Relaxed crystal structures

NbS (P63/mmc), relaxed in PBE:
{"group": "P6_3/mmc", "cell": {"a": 3.295, "c": 6.656}, "sites": [["Nb", "2a", 0, 0, 0], ["S", "2c", "1/3", "2/3", 0.25]]}

NbS2 (P63/mmc), relaxed in PBE:
{"group": "P6_3/mmc", "cell": {"a": 3.349, "c": 13.554}, "sites": [["Nb", "2b", 0, 0, 0.25], ["S", "4f", "1/3", "2/3", 0.1348]]}

NbS3 (P21/m), relaxed in PBE:
{"group": "P2_1/m", "cell": {"a": 4.92, "b": 3.358, "c": 10.054, "beta": 99.06}, "sites": [["Nb", "2e", 0.2966, 0.25, 0.645], ["S", "2e", 0.7647, 0.25, 0.5458], ["S", "2e", 0.4253, 0.25, 0.2022], ["S", "2e", 0.8832, 0.25, 0.2023]]}

NbS3 (P-1), no spin, relaxed in PBE:
{"group": "P-1", "cell": {"a": 5.03, "b": 6.781, "c": 10.359, "alpha": 89.02, "beta": 96.66, "gamma": 90}, "sites": [["Nb", "2i", 0.2811, 0.1457, 0.6303], ["Nb", "2i", 0.283, 0.5946, 0.6378], ["S", "2i", 0.7592, 0.1327, 0.5387], ["S", "2i", 0.7634, 0.6135, 0.5557], ["S", "2i", 0.4821, 0.1304, 0.2217], ["S", "2i", 0.4762, 0.6391, 0.1974], ["S", "2i", 0.8849, 0.1303, 0.2218], ["S", "2i", 0.8795, 0.639, 0.1976]]}

Sn (P6/mmm), no spin, relaxed in PBE:
{"group": "P6/mmm", "cell": {"a": 3.27, "c": 3.066}, "sites": [["Sn", "1a", 0, 0, 0]]}

NbSeS (P-3m1), relaxed in PBE:
{"group": "P-3m1", "cell": {"a": 3.413, "c": 13.934}, "sites": [["Nb", "2c", 0, 0, 0.2281], ["S", "2d", "1/3", "2/3", 0.1204], ["Se", "2d", "1/3", "2/3", 0.3524]]}

Nb3S7 (P-6), relaxed in PBE:
{"group": "P-6", "cell": {"a": 8.994, "c": 6.065}, "sites": [["Nb", "3j", 0.2827, 0.8504, 0], ["Nb", "3j", 0.7065, 0.138, 0], ["S", "6l", 0.2024, 0.2506, 0.2512], ["S", "6l", 0.6268, 0.5318, 0.2499], ["S", "2h", "1/3", "2/3", 0.2553]]}

NbS2 (R3m), relaxed in PBE:
{"group": "R3m", "cell": {"a": 3.347, "c": 20.555}, "sites": [["Nb", "3a", 0, 0, 0], ["S", "3a", 0, 0, 0.2573], ["S", "3a", 0, 0, 0.4094]]}

Nb3Se2S4 (P-6m2), relaxed in PBE:
{"group": "P-6m2", "cell": {"a": 3.387, "c": 20.854}, "sites": [["Nb", "1a", 0, 0, 0], ["Nb", "2g", 0, 0, 0.3253], ["Se", "2h", "1/3", "2/3", 0.082], ["S", "2i", "2/3", "1/3", 0.2509], ["S", "2i", "2/3", "1/3", 0.3995]]}

NbSeS (P63/mmc), relaxed in PBE:
{"group": "P6_3/mmc", "cell": {"a": 3.414, "c": 29.193}, "sites": [["Nb", "4e", 0, 0, 0.1301], ["Se", "4f", "1/3", "2/3", 0.0708], ["S", "4f", "1/3", "2/3", 0.1815]]}

NbSeS (R3m), no spin, relaxed in PBE:
{"group": "R3m", "cell": {"a": 3.412, "c": 20.512}, "sites": [["Nb", "3a", 0, 0, 0], ["S", "3a", 0, 0, 0.26], ["Se", "3a", 0, 0, 0.4178]]}

Nb5Se6S4 (P-6m2), relaxed in PBE:
{"group": "P-6m2", "cell": {"a": 3.422, "c": 34.735}, "sites": [["Nb", "1a", 0, 0, 0], ["Nb", "2g", 0, 0, 0.2009], ["Nb", "2g", 0, 0, 0.3952], ["Se", "2h", "1/3", "2/3", 0.0488], ["Se", "2i", "2/3", "1/3", 0.1519], ["Se", "2i", "2/3", "1/3", 0.2497], ["S", "2h", "1/3", "2/3", 0.3508], ["S", "2h", "1/3", "2/3", 0.4395]]}

Nb3S4 (P63/m), relaxed in PBE:
{"group": "P6_3/m", "cell": {"a": 9.653, "c": 3.385}, "sites": [["Nb", "6h", 0.4859, 0.1142, 0.25], ["S", "2c", "1/3", "2/3", 0.25], ["S", "6h", 0.3464, 0.2889, 0.25]]}
